Relaxed structures: P63mc BeO(11-20) on I4/mmm Sr4P2O(101)

4 cells of BeO(11-20) on 2 of Sr4P2O(101), with [1-100] along [010]; the film is strained by +3.0% and −4.7% in the plane and +0.4% along its normal. The learned potential PET-MAD placed the film on the substrate, for up to three pairs of terminations. DFT then relaxed up to 6 Å on each side of the interface, with the rest of the substrate held and the rest of the film rigid, and the same atoms of each slab alone.

The interface (96 Be, 106 O, 20 P and 40 Sr atoms), relaxed in r2SCAN+rVV10:
262
Lattice="4.796 0 0 0 16.653 0 0 0 51.84" pbc="T T F"
Sr 2.384 1.209 6.608
Sr 4.782 9.535 6.608
Sr 0.002 5.806 7.238
Sr 2.4 14.133 7.238
P 2.399 3.919 7.294
P 0.001 12.245 7.294
P 2.385 8.236 8.054
P 4.783 16.562 8.054
Sr 4.792 2.813 9.202
Sr 2.394 11.139 9.202
O 4.795 5.59 9.727
O 2.397 13.917 9.727
Sr 2.397 5.558 9.788
Sr 4.795 13.885 9.788
Sr 4.794 8.115 10.548
Sr 2.396 16.441 10.548
P 2.398 2.771 11.471
P 0 11.097 11.471
Sr 0 4.834 12.091
Sr 2.398 13.161 12.091
P 2.398 6.898 12.712
P 0 15.224 12.712
Sr 0 1.471 13.584
Sr 2.398 9.797 13.584
O 0 4.144 14.388
Sr 2.398 4.144 14.388
Sr 0 12.47 14.388
O 2.398 12.47 14.388
Sr 0 6.816 15.191
Sr 2.398 15.143 15.191
P 2.398 1.39 16.064
P 0 9.716 16.064
Sr 0 3.453 16.684
Sr 2.398 11.78 16.684
P 2.398 5.516 17.305
P 0 13.843 17.305
Sr 0 0.09 18.177
Sr 2.398 8.416 18.177
O 0 2.762 18.98
Sr 2.398 2.762 18.98
Sr 0 11.089 18.98
O 2.398 11.089 18.98
Sr 0 5.435 19.784
Sr 2.398 13.762 19.784
P 2.398 0.008 20.656
P 0 8.335 20.656
Sr 0 2.072 21.277
Sr 2.398 10.398 21.277
P 2.398 4.135 21.898
P 0 12.462 21.898
Sr 2.398 7.035 22.77
Sr 0 15.361 22.77
O 2.382 9.626 23.543
Sr 4.781 9.652 23.535
O 0.015 1.251 23.577
Sr 2.41 1.347 23.555
Sr 4.767 4.056 24.31
Sr 2.439 12.397 24.275
P 4.708 6.966 25.224
P 2.512 15.305 25.367
Sr 0.032 0.83 25.947
Sr 2.34 9.314 25.94
P 2.42 2.843 26.246
P 4.757 11.209 26.2
Sr 2.279 5.848 26.926
Sr 0.171 14.067 27.01
O 2.244 7.981 27.969
Sr 4.691 8.623 28.027
Sr 2.418 0.676 28.336
O 0.238 16.311 28.252
Be 0.072 15.931 29.708
O 3.712 0.051 30.431
O 0.55 14.589 30.361
O 0.738 2.04 30.498
O 3.954 4.16 30.514
O 0.695 6.253 30.511
O 0.664 10.422 30.503
O 3.865 12.474 30.505
O 4.001 8.359 30.553
Be 0.561 3.54 30.681
Be 4.093 5.644 30.714
Be 0.501 11.923 30.654
Be 4.006 13.951 30.735
Be 4.156 1.441 30.818
Be 0.609 7.734 30.76
Be 4.062 9.858 30.774
Be 1.431 14.191 31.711
Be 1.559 1.533 31.826
O 3.14 2.079 31.848
Be 3.107 3.668 31.791
O 1.525 4.142 31.81
Be 1.537 5.741 31.788
O 3.109 6.237 31.814
Be 3.113 7.841 31.805
Be 1.507 9.939 31.796
O 3.067 10.415 31.848
Be 3.025 12.031 31.789
O 1.454 12.526 31.777
O 3.042 14.565 31.799
Be 3.02 16.177 31.806
O 1.538 -0.001 31.922
O 1.548 8.328 31.854
Be 3.914 1.588 33.233
O 0.699 2.087 33.195
Be 0.703 3.677 33.204
O 3.909 4.165 33.192
Be 3.907 5.762 33.21
O 0.701 6.241 33.179
Be 0.707 7.847 33.222
O 3.915 8.329 33.197
Be 3.891 9.943 33.225
O 0.679 10.421 33.177
Be 0.668 12.046 33.179
O 3.866 12.493 33.176
Be 3.86 14.108 33.196
O 0.649 14.559 33.154
Be 0.697 16.176 33.154
O 3.908 16.646 33.184
Be 1.492 1.588 34.534
O 3.08 2.08 34.54
Be 3.09 3.682 34.531
O 1.507 4.17 34.536
Be 1.498 5.769 34.532
O 3.084 6.249 34.532
Be 3.091 7.854 34.535
O 1.505 8.335 34.541
Be 1.488 9.948 34.529
O 3.074 10.415 34.542
Be 3.075 12.03 34.528
O 1.486 12.494 34.525
Be 1.473 14.109 34.508
O 3.064 14.57 34.532
Be 3.08 16.181 34.522
O 1.496 16.644 34.555
O 3.893 0 35.88
Be 3.887 1.603 35.88
O 0.678 2.081 35.88
Be 0.689 3.685 35.88
O 3.893 4.163 35.88
Be 3.887 5.767 35.88
O 0.678 6.245 35.88
Be 0.689 7.848 35.88
O 3.893 8.326 35.88
Be 3.887 9.93 35.88
O 0.678 10.408 35.88
Be 0.689 12.012 35.88
O 3.893 12.489 35.88
Be 3.887 14.093 35.88
O 0.678 14.571 35.88
Be 0.689 16.175 35.88
O 1.496 0 37.229
Be 1.489 1.603 37.229
O 3.076 2.081 37.229
Be 3.086 3.685 37.229
O 1.496 4.163 37.229
Be 1.489 5.767 37.229
O 3.076 6.245 37.229
Be 3.086 7.848 37.229
O 1.496 8.326 37.229
Be 1.489 9.93 37.229
O 3.076 10.408 37.229
Be 3.086 12.012 37.229
O 1.496 12.489 37.229
Be 1.489 14.093 37.229
O 3.076 14.571 37.229
Be 3.086 16.175 37.229
O 3.893 0 38.579
Be 3.887 1.603 38.579
O 0.678 2.081 38.579
Be 0.689 3.685 38.579
O 3.893 4.163 38.579
Be 3.887 5.767 38.579
O 0.678 6.245 38.579
Be 0.689 7.848 38.579
O 3.893 8.326 38.579
Be 3.887 9.93 38.579
O 0.678 10.408 38.579
Be 0.689 12.012 38.579
O 3.893 12.489 38.579
Be 3.887 14.093 38.579
O 0.678 14.571 38.579
Be 0.689 16.175 38.579
O 1.496 0 39.928
Be 1.489 1.603 39.928
O 3.076 2.081 39.928
Be 3.086 3.685 39.928
O 1.496 4.163 39.928
Be 1.489 5.767 39.928
O 3.076 6.245 39.928
Be 3.086 7.848 39.928
O 1.496 8.326 39.928
Be 1.489 9.93 39.928
O 3.076 10.408 39.928
Be 3.086 12.012 39.928
O 1.496 12.489 39.928
Be 1.489 14.093 39.928
O 3.076 14.571 39.928
Be 3.086 16.175 39.928
O 3.893 0 41.278
Be 3.887 1.603 41.278
O 0.678 2.081 41.278
Be 0.689 3.685 41.278
O 3.893 4.163 41.278
Be 3.887 5.767 41.278
O 0.678 6.245 41.278
Be 0.689 7.848 41.278
O 3.893 8.326 41.278
Be 3.887 9.93 41.278
O 0.678 10.408 41.278
Be 0.689 12.012 41.278
O 3.893 12.489 41.278
Be 3.887 14.093 41.278
O 0.678 14.571 41.278
Be 0.689 16.175 41.278
Be 1.493 1.602 42.603
O 3.081 2.079 42.62
Be 3.08 3.684 42.603
O 1.493 4.161 42.619
Be 1.493 5.766 42.603
O 3.081 6.242 42.62
Be 3.08 7.847 42.603
O 1.493 8.325 42.619
Be 1.493 9.929 42.603
O 3.081 10.406 42.62
Be 3.08 12.01 42.603
O 1.493 12.488 42.619
Be 1.493 14.092 42.603
O 3.081 14.569 42.62
Be 3.08 16.173 42.603
O 1.493 16.651 42.619
O 3.89 0.001 43.978
Be 3.904 1.606 44.013
O 0.684 2.084 43.977
Be 0.669 3.688 44.012
O 3.89 4.164 43.978
Be 3.904 5.769 44.013
O 0.684 6.247 43.977
Be 0.669 7.851 44.012
O 3.89 8.327 43.978
Be 3.904 9.932 44.013
O 0.684 10.41 43.977
Be 0.669 12.015 44.012
O 3.89 12.491 43.978
Be 3.904 14.096 44.013
O 0.684 14.573 43.977
Be 0.669 16.178 44.012
Be 1.661 1.514 45.101
Be 2.914 3.595 45.103
Be 1.661 5.677 45.101
Be 2.914 7.758 45.103
Be 1.661 9.84 45.101
Be 2.914 11.921 45.103
Be 1.661 14.004 45.101
Be 2.914 16.084 45.103
O 1.506 0.023 45.287
O 3.067 2.105 45.289
O 1.506 4.186 45.287
O 3.067 6.268 45.289
O 1.506 8.349 45.287
O 3.067 10.431 45.289
O 1.506 12.513 45.287
O 3.067 14.594 45.289

The strained slab of P63mc BeO(11-20) alone (96 Be and 96 O atoms), relaxed in r2SCAN+rVV10:
192
Lattice="4.796 0 0 0 16.653 0 0 0 28" pbc="T T F"
O 3.901 0.033 6.609
O 0.658 2.115 6.608
O 3.901 4.197 6.608
O 0.658 6.278 6.608
O 3.901 8.36 6.609
O 0.658 10.441 6.608
O 3.901 12.523 6.608
O 0.658 14.605 6.608
Be 4.049 1.523 6.786
Be 0.511 3.604 6.786
Be 4.049 5.686 6.786
Be 0.511 7.767 6.786
Be 4.049 9.849 6.786
Be 0.511 11.931 6.785
Be 4.048 14.012 6.786
Be 0.511 16.094 6.786
O 1.485 0.012 7.916
Be 1.498 1.619 7.877
O 3.075 2.093 7.916
Be 3.061 3.701 7.877
O 1.484 4.175 7.916
Be 1.498 5.782 7.877
O 3.075 6.257 7.916
Be 3.061 7.864 7.878
O 1.484 8.338 7.916
Be 1.498 9.945 7.878
O 3.075 10.42 7.916
Be 3.061 12.027 7.878
O 1.484 12.501 7.916
Be 1.498 14.109 7.877
O 3.075 14.583 7.916
Be 3.061 16.19 7.878
O 3.883 0.009 9.28
Be 3.882 1.617 9.295
O 0.677 2.091 9.28
Be 0.677 3.698 9.295
O 3.883 4.173 9.28
Be 3.882 5.78 9.295
O 0.676 6.254 9.28
Be 0.677 7.861 9.295
O 3.883 8.336 9.28
Be 3.882 9.943 9.295
O 0.676 10.418 9.28
Be 0.677 12.025 9.295
O 3.883 12.499 9.28
Be 3.882 14.106 9.295
O 0.677 14.581 9.28
Be 0.677 16.188 9.295
O 1.491 0.011 10.628
Be 1.481 1.618 10.623
O 3.068 2.092 10.627
Be 3.078 3.699 10.623
O 1.491 4.174 10.628
Be 1.481 5.781 10.623
O 3.068 6.255 10.628
Be 3.078 7.863 10.623
O 1.491 8.337 10.628
Be 1.481 9.944 10.623
O 3.068 10.419 10.628
Be 3.078 12.026 10.623
O 1.491 12.501 10.628
Be 1.481 14.108 10.623
O 3.068 14.582 10.628
Be 3.078 16.189 10.623
O 3.887 0.012 11.973
Be 3.88 1.615 11.973
O 0.671 2.093 11.973
Be 0.682 3.697 11.973
O 3.887 4.175 11.973
Be 3.88 5.779 11.973
O 0.671 6.256 11.973
Be 0.682 7.861 11.973
O 3.887 8.338 11.973
Be 3.88 9.942 11.973
O 0.671 10.42 11.973
Be 0.682 12.024 11.973
O 3.887 12.501 11.973
Be 3.88 14.105 11.973
O 0.671 14.583 11.973
Be 0.682 16.187 11.973
O 1.489 0.012 13.322
Be 1.482 1.615 13.322
O 3.069 2.093 13.322
Be 3.079 3.697 13.322
O 1.489 4.175 13.322
Be 1.482 5.779 13.322
O 3.069 6.256 13.322
Be 3.079 7.861 13.322
O 1.489 8.338 13.322
Be 1.482 9.942 13.322
O 3.069 10.42 13.322
Be 3.079 12.024 13.322
O 1.489 12.501 13.322
Be 1.482 14.105 13.322
O 3.069 14.583 13.322
Be 3.079 16.187 13.322
O 3.887 0.012 14.672
Be 3.88 1.615 14.672
O 0.671 2.093 14.672
Be 0.682 3.697 14.672
O 3.887 4.175 14.672
Be 3.88 5.779 14.672
O 0.671 6.256 14.672
Be 0.682 7.861 14.672
O 3.887 8.338 14.672
Be 3.88 9.942 14.672
O 0.671 10.42 14.672
Be 0.682 12.024 14.672
O 3.887 12.501 14.672
Be 3.88 14.105 14.672
O 0.671 14.583 14.672
Be 0.682 16.187 14.672
O 1.489 0.012 16.021
Be 1.482 1.615 16.021
O 3.069 2.093 16.021
Be 3.079 3.697 16.021
O 1.489 4.175 16.021
Be 1.482 5.779 16.021
O 3.069 6.256 16.021
Be 3.079 7.861 16.021
O 1.489 8.338 16.021
Be 1.482 9.942 16.021
O 3.069 10.42 16.021
Be 3.079 12.024 16.021
O 1.489 12.501 16.021
Be 1.482 14.105 16.021
O 3.069 14.583 16.021
Be 3.079 16.187 16.021
O 3.887 0.012 17.371
Be 3.88 1.615 17.371
O 0.671 2.093 17.371
Be 0.682 3.697 17.371
O 3.887 4.175 17.371
Be 3.88 5.779 17.371
O 0.671 6.256 17.371
Be 0.682 7.861 17.371
O 3.887 8.338 17.371
Be 3.88 9.942 17.371
O 0.671 10.42 17.371
Be 0.682 12.024 17.371
O 3.887 12.501 17.371
Be 3.88 14.105 17.371
O 0.671 14.583 17.371
Be 0.682 16.187 17.371
O 1.486 0.01 18.712
Be 1.487 1.614 18.696
O 3.074 2.091 18.713
Be 3.073 3.696 18.696
O 1.486 4.173 18.712
Be 1.487 5.778 18.696
O 3.074 6.255 18.713
Be 3.073 7.859 18.696
O 1.486 8.337 18.712
Be 1.487 9.941 18.696
O 3.074 10.418 18.713
Be 3.073 12.022 18.696
O 1.486 12.5 18.712
Be 1.487 14.104 18.696
O 3.074 14.581 18.713
Be 3.073 16.185 18.696
O 3.883 0.013 20.071
Be 3.897 1.618 20.106
O 0.677 2.096 20.07
Be 0.662 3.7 20.105
O 3.883 4.176 20.071
Be 3.897 5.781 20.106
O 0.677 6.259 20.07
Be 0.662 7.863 20.105
O 3.883 8.339 20.071
Be 3.897 9.944 20.106
O 0.677 10.422 20.07
Be 0.662 12.027 20.105
O 3.883 12.503 20.071
Be 3.897 14.108 20.106
O 0.677 14.585 20.07
Be 0.662 16.19 20.105
Be 1.654 1.526 21.194
Be 2.907 3.607 21.196
Be 1.654 5.689 21.194
Be 2.907 7.77 21.196
Be 1.654 9.852 21.194
Be 2.907 11.933 21.196
Be 1.654 14.016 21.194
Be 2.907 16.096 21.196
O 1.5 0.035 21.38
O 3.061 2.117 21.382
O 1.5 4.198 21.38
O 3.061 6.28 21.382
O 1.5 8.361 21.38
O 3.061 10.443 21.382
O 1.5 12.525 21.38
O 3.061 14.606 21.382

The interface (96 Be, 106 O, 20 P and 40 Sr atoms), relaxed in r2SCAN+rVV10:
262
Lattice="4.796 0 0 0 16.653 0 0 0 51.84" pbc="T T F"
Sr 2.393 6.709 6.737
Sr 4.791 15.035 6.737
O 4.791 7.309 6.889
O 2.393 15.636 6.889
Sr 2.392 1.104 8.02
Sr 4.79 9.43 8.02
P 2.398 4.094 8.638
P 0 12.42 8.638
Sr 0 5.967 8.934
Sr 2.398 14.293 8.934
P 2.393 8.296 9.655
P 4.791 16.622 9.655
Sr 4.794 2.881 10.641
Sr 2.396 11.208 10.641
O 0 5.609 11.36
Sr 2.397 5.599 11.359
O 2.397 13.935 11.36
Sr 4.795 13.925 11.359
Sr 0 8.198 12.148
Sr 2.398 16.524 12.148
P 2.398 2.771 13.02
P 0 11.097 13.02
Sr 0 4.834 13.641
Sr 2.398 13.161 13.641
P 2.398 6.898 14.261
P 0 15.224 14.261
Sr 0 1.471 15.134
Sr 2.398 9.797 15.134
O 0 4.144 15.937
Sr 2.398 4.144 15.937
Sr 0 12.47 15.937
O 2.398 12.47 15.937
Sr 0 6.816 16.741
Sr 2.398 15.143 16.741
P 2.398 1.39 17.613
P 0 9.716 17.613
Sr 0 3.453 18.234
Sr 2.398 11.78 18.234
P 2.398 5.516 18.854
P 0 13.843 18.854
Sr 0 0.09 19.726
Sr 2.398 8.416 19.726
O 0 2.762 20.53
Sr 2.398 2.762 20.53
Sr 0 11.089 20.53
O 2.398 11.089 20.53
Sr 0 5.435 21.334
Sr 2.398 13.762 21.334
P 2.398 0.008 22.206
P 0 8.335 22.206
Sr 0 2.072 22.826
Sr 2.398 10.398 22.826
P 0.039 12.518 23.342
P 2.365 4.186 23.4
Sr 4.781 15.47 24.226
Sr 2.42 7.11 24.357
Sr 0.054 9.602 25.116
Sr 2.311 1.4 25.196
O 4.704 1.556 25.239
O 2.458 9.763 25.216
Sr 2.508 12.411 25.555
Sr 4.743 4.112 25.688
P 2.542 15.338 26.548
P 4.762 7.014 26.738
P 0.188 11.397 27.46
Sr 4.564 1.15 27.731
Sr 2.504 9.473 27.763
P 2.068 2.943 27.877
Sr 0.184 14.22 27.949
Sr 2.311 5.762 28.304
Be 0.26 11.531 29.541
Be 1.031 3.05 30.09
O 4.321 2.439 30.34
O 3.972 10.717 30.291
O 0.789 12.834 30.271
O 0.917 0.301 30.351
O 0.993 4.618 30.351
O 4.112 6.58 30.375
O 0.966 8.686 30.356
O 4.143 14.909 30.371
Be 4.375 5.094 30.624
Be 0.707 7.225 30.635
Be 4.378 9.326 30.633
Be 4.383 0.993 30.683
Be 4.247 13.427 30.688
Be 0.754 15.501 30.662
Be 1.802 0.888 31.604
O 1.833 2.468 31.598
Be 3.404 2.926 31.584
Be 1.683 13.202 31.615
O 3.35 0.359 31.687
O 3.375 4.53 31.689
Be 1.785 4.994 31.678
O 1.734 6.621 31.699
Be 3.305 7.093 31.69
O 3.381 8.68 31.699
Be 1.799 9.232 31.675
Be 3.272 11.216 31.66
O 3.281 12.838 31.713
O 1.732 14.883 31.688
Be 3.287 15.406 31.667
O 1.788 10.758 31.801
O 0.955 0.36 33.018
O 4.182 2.439 33.024
Be 0.985 2.911 32.974
O 0.962 4.522 33.036
Be 0.944 11.229 33.026
O 0.9 12.853 33.038
O 4.133 14.93 33.038
Be 4.162 0.843 33.081
Be 4.167 4.989 33.078
O 4.148 6.597 33.054
Be 0.939 7.089 33.094
O 0.941 8.676 33.06
Be 4.158 9.176 33.087
O 4.156 10.766 33.053
Be 4.118 13.307 33.087
Be 0.938 15.395 33.074
O 3.338 0.356 34.392
Be 1.749 0.84 34.38
O 1.766 2.441 34.368
Be 3.358 2.907 34.372
O 3.344 4.514 34.393
Be 1.755 4.984 34.393
O 1.76 6.592 34.401
Be 3.341 7.08 34.4
O 3.33 8.681 34.401
Be 1.744 9.177 34.394
O 1.753 10.773 34.419
Be 3.335 11.232 34.387
O 3.318 12.849 34.404
Be 1.73 13.309 34.382
O 1.75 14.928 34.392
Be 3.337 15.399 34.395
O 0.935 0.356 35.74
Be 4.145 0.834 35.74
O 4.151 2.438 35.74
Be 0.946 2.915 35.74
O 0.935 4.519 35.74
Be 4.145 4.997 35.74
O 4.151 6.601 35.74
Be 0.946 7.079 35.74
O 0.935 8.682 35.74
Be 4.145 9.161 35.74
O 4.151 10.764 35.74
Be 0.946 11.242 35.74
O 0.935 12.846 35.74
Be 4.145 13.324 35.74
O 4.151 14.927 35.74
Be 0.946 15.405 35.74
O 3.333 0.356 37.089
Be 1.747 0.834 37.089
O 1.753 2.438 37.089
Be 3.344 2.915 37.089
O 3.333 4.519 37.089
Be 1.747 4.997 37.089
O 1.753 6.601 37.089
Be 3.344 7.079 37.089
O 3.333 8.682 37.089
Be 1.747 9.161 37.089
O 1.753 10.764 37.089
Be 3.344 11.242 37.089
O 3.333 12.846 37.089
Be 1.747 13.324 37.089
O 1.753 14.927 37.089
Be 3.344 15.405 37.089
O 0.935 0.356 38.439
Be 4.145 0.834 38.439
O 4.151 2.438 38.439
Be 0.946 2.915 38.439
O 0.935 4.519 38.439
Be 4.145 4.997 38.439
O 4.151 6.601 38.439
Be 0.946 7.079 38.439
O 0.935 8.682 38.439
Be 4.145 9.161 38.439
O 4.151 10.764 38.439
Be 0.946 11.242 38.439
O 0.935 12.846 38.439
Be 4.145 13.324 38.439
O 4.151 14.927 38.439
Be 0.946 15.405 38.439
O 3.333 0.356 39.788
Be 1.747 0.834 39.788
O 1.753 2.438 39.788
Be 3.344 2.915 39.788
O 3.333 4.519 39.788
Be 1.747 4.997 39.788
O 1.753 6.601 39.788
Be 3.344 7.079 39.788
O 3.333 8.682 39.788
Be 1.747 9.161 39.788
O 1.753 10.764 39.788
Be 3.344 11.242 39.788
O 3.333 12.846 39.788
Be 1.747 13.324 39.788
O 1.753 14.927 39.788
Be 3.344 15.405 39.788
O 0.935 0.356 41.138
Be 4.145 0.834 41.138
O 4.151 2.438 41.138
Be 0.946 2.915 41.138
O 0.935 4.519 41.138
Be 4.145 4.997 41.138
O 4.151 6.601 41.138
Be 0.946 7.079 41.138
O 0.935 8.682 41.138
Be 4.145 9.161 41.138
O 4.151 10.764 41.138
Be 0.946 11.242 41.138
O 0.935 12.846 41.138
Be 4.145 13.324 41.138
O 4.151 14.927 41.138
Be 0.946 15.405 41.138
O 3.339 0.358 42.48
Be 1.751 0.835 42.463
O 1.751 2.439 42.479
Be 3.338 2.917 42.463
O 3.339 4.521 42.48
Be 1.751 4.998 42.463
O 1.751 6.602 42.479
Be 3.338 7.08 42.463
O 3.339 8.685 42.48
Be 1.751 9.162 42.463
O 1.751 10.766 42.479
Be 3.338 11.243 42.463
O 3.339 12.848 42.48
Be 1.751 13.325 42.463
O 1.751 14.929 42.479
Be 3.338 15.407 42.463
O 0.941 0.354 43.837
O 4.147 2.436 43.838
O 0.941 4.517 43.837
O 4.147 6.6 43.838
O 0.941 8.68 43.837
O 4.147 10.763 43.838
O 0.941 12.844 43.837
O 4.147 14.926 43.838
Be 4.162 0.831 43.873
Be 0.927 2.912 43.872
Be 4.162 4.995 43.873
Be 0.927 7.076 43.872
Be 4.162 9.158 43.873
Be 0.927 11.239 43.872
Be 4.162 13.321 43.873
Be 0.927 15.402 43.872
Be 1.919 0.924 44.961
Be 3.172 3.006 44.964
Be 1.919 5.087 44.961
Be 3.172 7.169 44.964
Be 1.919 9.25 44.961
Be 3.172 11.332 44.964
Be 1.919 13.413 44.961
Be 3.172 15.496 44.964
O 3.325 0.333 45.149
O 1.764 2.414 45.147
O 3.325 4.496 45.149
O 1.764 6.578 45.147
O 3.325 8.659 45.149
O 1.764 10.741 45.147
O 3.325 12.822 45.149
O 1.764 14.904 45.147
